Relaxed crystal structures

K3BaMgAu (P4/nmm), relaxed in r2SCAN:
{"group": "P4/nmm", "origin": 2, "cell": {"a": 4.482, "c": 31.76}, "sites": [["Mg", "2a", 0.75, 0.25, 0], ["Au", "2c", 0.25, 0.25, 0.0513], ["Ba", "2c", 0.25, 0.25, 0.9028], ["K", "2c", 0.25, 0.25, 0.2139], ["K", "2c", 0.25, 0.25, 0.6715], ["K", "2c", 0.25, 0.25, 0.4422]]}

K3BaMgPt (P4/nmm), relaxed in r2SCAN:
{"group": "P4/nmm", "origin": 2, "cell": {"a": 4.354, "c": 32.321}, "sites": [["Mg", "2a", 0.75, 0.25, 0], ["Pt", "2c", 0.25, 0.25, 0.0493], ["Ba", "2c", 0.25, 0.25, 0.9083], ["K", "2c", 0.25, 0.25, 0.21], ["K", "2c", 0.25, 0.25, 0.6746], ["K", "2c", 0.25, 0.25, 0.4417]]}

K2BaMgPt (P4/nmm), relaxed in PBEsol:
{"group": "P4/nmm", "origin": 2, "cell": {"a": 4.292, "c": 23.677}, "sites": [["Mg", "2a", 0.75, 0.25, 0], ["Pt", "2c", 0.25, 0.25, 0.0691], ["Ba", "2c", 0.25, 0.25, 0.8767], ["K", "2c", 0.25, 0.25, 0.272], ["K", "2c", 0.25, 0.25, 0.5766]]}

K2BaMgPt (P4/nmm), relaxed in r2SCAN:
{"group": "P4/nmm", "origin": 2, "cell": {"a": 4.337, "c": 24.86}, "sites": [["Mg", "2a", 0.75, 0.25, 0], ["Pt", "2c", 0.25, 0.25, 0.0644], ["Ba", "2c", 0.25, 0.25, 0.8804], ["K", "2c", 0.25, 0.25, 0.2736], ["K", "2c", 0.25, 0.25, 0.5758]]}

K3BaMgSn (P4/nmm), relaxed in r2SCAN:
{"group": "P4/nmm", "origin": 2, "cell": {"a": 4.896, "c": 27.16}, "sites": [["Mg", "2a", 0.75, 0.25, 0], ["Sn", "2c", 0.25, 0.25, 0.0643], ["Ba", "2c", 0.25, 0.25, 0.8993], ["K", "2c", 0.25, 0.25, 0.2096], ["K", "2c", 0.25, 0.25, 0.6773], ["K", "2c", 0.25, 0.25, 0.4414]]}

Na3BaMgSn (P4/nmm), relaxed in r2SCAN:
{"group": "P4/nmm", "origin": 2, "cell": {"a": 4.837, "c": 19.323}, "sites": [["Mg", "2a", 0.75, 0.25, 0], ["Sn", "2c", 0.25, 0.25, 0.0911], ["Ba", "2c", 0.25, 0.25, 0.8543], ["Na", "2c", 0.25, 0.25, 0.2796], ["Na", "2c", 0.25, 0.25, 0.6404], ["Na", "2b", 0.75, 0.25, 0.5]]}

Rb3BaMgSn (P4/nmm), relaxed in r2SCAN:
{"group": "P4/nmm", "origin": 2, "cell": {"a": 4.914, "c": 30.957}, "sites": [["Mg", "2a", 0.75, 0.25, 0], ["Sn", "2c", 0.25, 0.25, 0.0563], ["Ba", "2c", 0.25, 0.25, 0.9127], ["Rb", "2c", 0.25, 0.25, 0.1931], ["Rb", "2c", 0.25, 0.25, 0.6865], ["Rb", "2c", 0.25, 0.25, 0.4379]]}

K3BaMgSi (P4/nmm), relaxed in r2SCAN:
{"group": "P4/nmm", "origin": 2, "cell": {"a": 4.579, "c": 29.823}, "sites": [["Mg", "2a", 0.75, 0.25, 0], ["Si", "2c", 0.25, 0.25, 0.0537], ["Ba", "2c", 0.25, 0.25, 0.9082], ["K", "2c", 0.25, 0.25, 0.2045], ["K", "2c", 0.25, 0.25, 0.6796], ["K", "2c", 0.25, 0.25, 0.4402]]}

K3BaMgSi (P4/nmm), relaxed in PBEsol:
{"group": "P4/nmm", "origin": 2, "cell": {"a": 4.531, "c": 28.552}, "sites": [["Mg", "2a", 0.75, 0.25, 0], ["Si", "2c", 0.25, 0.25, 0.0568], ["Ba", "2c", 0.25, 0.25, 0.9058], ["K", "2c", 0.25, 0.25, 0.2047], ["K", "2c", 0.25, 0.25, 0.6792], ["K", "2c", 0.25, 0.25, 0.4403]]}

K3BaMgSi (Pmmn), relaxed in r2SCAN:
{"group": "Pmmn", "origin": 2, "cell": {"a": 4.531, "b": 4.496, "c": 32.514}, "sites": [["Mg", "2b", 0.25, 0.75, 0], ["Si", "2a", 0.25, 0.25, 0.0494], ["Ba", "2a", 0.25, 0.25, 0.9133], ["K", "2b", 0.25, 0.75, 0.2202], ["K", "2b", 0.25, 0.75, 0.6684], ["K", "2b", 0.25, 0.75, 0.444]]}

K3BaMgSi (P-3m1), relaxed in r2SCAN:
{"group": "P-3m1", "cell": {"a": 4.659, "c": 35.376}, "sites": [["Mg", "2d", "1/3", "2/3", 0.9742], ["Si", "2d", "1/3", "2/3", 0.0514], ["Ba", "2c", 0, 0, 0.1006], ["K", "2d", "1/3", "2/3", 0.2219], ["K", "2c", 0, 0, 0.3334], ["K", "2d", "1/3", "2/3", 0.5557]]}

K3BaMgSn (Cmcm), relaxed in r2SCAN:
{"group": "Cmcm", "cell": {"a": 4.868, "b": 56.281, "c": 4.887}, "sites": [["Mg", "4c", 0, 0.75, 0.25], ["Sn", "4c", 0, 0.2189, 0.25], ["Ba", "4c", 0, 0.2988, 0.25], ["K", "4c", 0, 0.1482, 0.25], ["K", "4c", 0, 0.4068, 0.25], ["K", "4c", 0, 0.0345, 0.25]]}

K3BaMgSn (P3m1), relaxed in r2SCAN:
{"group": "P3m1", "cell": {"a": 4.976, "c": 49.035}, "sites": [["Mg", "1c", "2/3", "1/3", 0], ["Sn", "1b", "1/3", "2/3", 0.0028], ["Ba", "1a", 0, 0, 0.0481], ["Mg", "1b", "1/3", "2/3", 0.0973], ["Sn", "1c", "2/3", "1/3", 0.1011], ["Ba", "1a", 0, 0, 0.1472], ["Mg", "1c", "2/3", "1/3", 0.1982], ["Sn", "1b", "1/3", "2/3", 0.2005], ["Ba", "1a", 0, 0, 0.2459], ["K", "1b", "1/3", "2/3", 0.3256], ["K", "1c", "2/3", "1/3", 0.4033], ["K", "1a", 0, 0, 0.4806], ["K", "1b", "1/3", "2/3", 0.5581], ["K", "1c", "2/3", "1/3", 0.6357], ["K", "1a", 0, 0, 0.7136], ["K", "1b", "1/3", "2/3", 0.7905], ["K", "1c", "2/3", "1/3", 0.8676], ["K", "1a", 0, 0, 0.9531]]}
